Relaxed surfaces of TiOSc (P-3m1)

Miller indices refer to the conventional cell with roughly a = 3.1 Å, c = 10.0 Å. A slab's termination, or an adsorbate's site, needn't be the most stable one. Unless it was free, the lattice is the bulk crystal's, which may come from another functional.

A (10-12) slab (20 O, 20 Sc and 20 Ti atoms), relaxed in r2SCAN:
60
Lattice="3.0648 0 0 0 22.7464 0 0 0 24.7539" pbc="T T F"
Sc 0 4.9 7.395
Sc 0 16.274 7.395
O 1.532 3.368 7.548
O 1.532 14.741 7.548
O 0 9.438 7.691
O 0 20.811 7.691
Sc 1.532 7.874 7.778
Ti 1.532 10.838 7.818
Sc 1.532 19.248 7.778
Ti 1.532 22.212 7.818
Ti 0 1.962 8.045
Ti 0 13.336 8.045
Sc 1.532 3.697 9.805
Sc 1.532 15.07 9.805
O 1.532 8.058 10.029
Ti 0 9.534 9.951
O 1.532 19.431 10.029
Ti 0 20.907 9.951
O 0 2.101 10.089
Sc 0 6.496 10.097
O 0 13.474 10.089
Sc 0 17.869 10.097
Ti 1.532 0.574 10.263
Ti 1.532 11.947 10.263
Sc 0 2.429 12.231
Ti 1.532 8.322 12.208
Sc 0 13.803 12.231
Ti 1.532 19.696 12.208
O 0 6.813 12.344
O 0 18.186 12.344
O 1.532 0.844 12.41
O 1.532 12.217 12.41
Sc 1.532 5.227 12.523
Ti 0 10.708 12.546
Sc 1.532 16.601 12.523
Ti 0 22.081 12.546
Ti 0 7.083 14.491
Ti 0 18.456 14.491
Sc 1.532 1.161 14.657
O 1.532 5.556 14.664
O 0 10.972 14.724
Sc 1.532 12.534 14.657
O 1.532 16.929 14.664
O 0 22.346 14.724
Ti 1.532 9.496 14.802
Ti 1.532 20.869 14.802
Sc 0 3.96 14.949
Sc 0 15.333 14.949
Ti 1.532 5.694 16.709
Ti 1.532 17.068 16.709
Ti 0 8.192 16.936
Ti 0 19.565 16.936
Sc 0 11.156 16.975
Sc 0 22.529 16.975
O 1.532 9.592 17.063
O 1.532 20.966 17.063
O 0 4.289 17.206
O 0 15.662 17.206
Sc 1.532 2.756 17.358
Sc 1.532 14.13 17.358

A (10-11) slab (16 O, 16 Sc and 16 Ti atoms), relaxed in r2SCAN:
48
Lattice="3.0648 0 0 0 20.8054 0 0 0 24.9915" pbc="T T F"
Sc 1.532 3.564 7.348
Sc 0 13.967 7.348
O 0 2.192 7.899
O 1.532 12.595 7.899
Ti 1.532 0.994 8.747
Ti 0 11.396 8.747
Ti 1.532 8.946 9.034
Ti 0 19.349 9.034
O 0 7.565 9.243
O 1.532 17.968 9.243
Sc 1.532 6.036 9.57
Sc 0 16.439 9.57
Sc 0 3.153 9.996
Sc 1.532 13.556 9.996
O 1.532 1.659 10.687
O 0 12.061 10.687
Ti 0 0.204 11.191
Ti 1.532 10.607 11.191
Ti 0 8.181 11.375
Ti 1.532 18.584 11.375
O 1.532 6.743 11.767
O 0 17.145 11.767
Sc 0 5.251 12.274
Sc 1.532 15.654 12.274
Sc 1.532 2.443 12.717
Sc 0 12.845 12.717
O 0 0.951 13.224
O 1.532 11.354 13.224
Ti 0 9.915 13.617
Ti 1.532 20.318 13.617
Ti 1.532 7.489 13.801
Ti 0 17.892 13.801
O 0 6.035 14.305
O 1.532 16.438 14.305
Sc 1.532 4.541 14.996
Sc 0 14.943 14.996
Sc 0 1.658 15.421
Sc 1.532 12.06 15.421
O 1.532 0.129 15.748
O 0 10.532 15.748
Ti 1.532 9.15 15.958
Ti 0 19.553 15.958
Ti 0 6.7 16.244
Ti 1.532 17.103 16.244
O 1.532 5.502 17.093
O 0 15.905 17.093
Sc 0 4.13 17.643
Sc 1.532 14.533 17.643

A (10-13) slab (20 O, 20 Sc and 20 Ti atoms, net moment 0.7 μB), relaxed in r2SCAN:
60
Lattice="3.0648 0 0 0 25.6572 0 0 0 26.4216" pbc="T T F"
Sc 1.532 22.519 7.423
O 0 24.051 7.547
Ti 1.532 25.384 7.93
O 1.532 3.595 8.388
Sc 0 5.129 8.529
Ti 0 2.13 8.616
Sc 0 20.603 9.309
Sc 1.532 7.958 9.47
O 1.532 22.186 9.6
O 0 9.504 9.684
Ti 0 23.65 9.769
Ti 1.532 10.851 10.068
Ti 1.532 0.338 10.521
O 1.532 14.669 10.511
O 0 1.871 10.645
Sc 0 16.195 10.58
Sc 1.532 3.488 10.669
Ti 0 13.225 10.776
Sc 1.532 18.924 11.441
Sc 0 6.177 11.486
O 0 20.524 11.57
O 1.532 7.723 11.716
Ti 1.532 22.032 11.732
Ti 0 9.188 11.922
Ti 0 24.326 12.516
O 1.532 0.182 12.677
Ti 1.532 11.487 12.699
Sc 0 1.771 12.802
O 0 13.014 12.817
Sc 1.532 14.625 12.826
Sc 1.532 4.468 13.62
Sc 0 17.271 13.595
O 1.532 18.882 13.604
O 0 6.057 13.744
Ti 0 20.409 13.722
Ti 1.532 7.57 13.906
Ti 1.532 22.708 14.5
Ti 0 9.864 14.69
O 0 24.173 14.705
Sc 1.532 0.062 14.936
O 1.532 11.372 14.852
Sc 0 12.973 14.98
Ti 1.532 18.671 15.646
Sc 0 2.751 15.753
O 1.532 4.368 15.776
Sc 1.532 15.701 15.842
Ti 0 5.901 15.901
O 0 17.227 15.91
Ti 0 21.045 16.353
Ti 1.532 8.246 16.653
O 1.532 22.392 16.738
O 0 9.71 16.822
Sc 0 23.939 16.952
Sc 1.532 11.293 17.113
Ti 1.532 4.109 17.806
Sc 1.532 1.11 17.893
O 0 2.644 18.033
Ti 0 6.512 18.491
O 1.532 7.845 18.875
Sc 0 9.377 18.999

A (10-14) slab (24 O, 24 Sc and 24 Ti atoms, net moment 0.7 μB), relaxed in r2SCAN:
72
Lattice="3.0648 0 0 0 29.2496 0 0 0 28.1725" pbc="T T F"
Sc 1.532 26.529 7.335
O 0 28.03 7.694
Ti 1.532 0.038 8.279
Sc 0 24.392 8.959
Ti 0 2.314 9.331
O 1.532 3.805 9.332
O 1.532 25.871 9.451
Sc 0 9.592 9.55
Sc 0 5.291 9.715
Ti 0 27.279 9.829
O 1.532 11.121 9.876
Ti 0 12.402 10.408
Sc 1.532 22.312 10.759
Ti 1.532 0.242 10.925
O 0 23.862 11.144
O 0 1.732 11.299
Sc 1.532 7.65 11.266
O 0 16.116 11.3
Ti 1.532 14.655 11.405
Ti 1.532 25.332 11.524
Sc 1.532 3.327 11.573
Sc 1.532 17.613 11.556
O 0 9.144 11.712
Ti 1.532 10.559 12.061
Sc 0 20.34 12.643
Ti 0 27.512 12.63
O 1.532 21.921 12.926
Sc 0 5.688 12.985
O 1.532 28.992 13.021
Ti 0 12.718 13.133
Ti 0 23.405 13.253
Sc 0 1.292 13.405
O 1.532 7.211 13.436
O 1.532 14.218 13.395
Sc 0 15.833 13.615
Ti 0 8.689 13.813
Ti 1.532 25.552 14.359
Sc 1.532 18.408 14.557
O 0 27.03 14.737
Sc 1.532 3.699 14.767
O 0 20.023 14.778
Ti 1.532 10.836 14.92
Ti 1.532 21.523 15.04
O 0 5.249 15.151
O 0 12.32 15.247
Sc 1.532 28.552 15.188
Ti 1.532 6.728 15.543
Sc 1.532 13.901 15.53
Ti 0 23.682 16.112
O 1.532 25.097 16.46
Sc 0 1.664 16.599
Ti 0 8.908 16.648
Sc 0 16.627 16.617
Ti 0 19.586 16.768
O 1.532 3.259 16.873
O 1.532 18.124 16.872
Sc 0 26.59 16.906
O 1.532 10.379 17.028
Ti 0 4.749 17.248
Sc 0 11.929 17.413
Ti 1.532 21.838 17.764
Ti 1.532 6.962 18.343
O 0 23.12 18.297
Sc 1.532 28.95 18.457
Sc 1.532 24.649 18.622
O 0 8.37 18.721
O 0 1.186 18.84
Ti 1.532 2.677 18.841
Sc 1.532 9.848 19.213
Ti 0 4.953 19.893
O 1.532 6.21 20.478
Sc 0 7.712 20.838
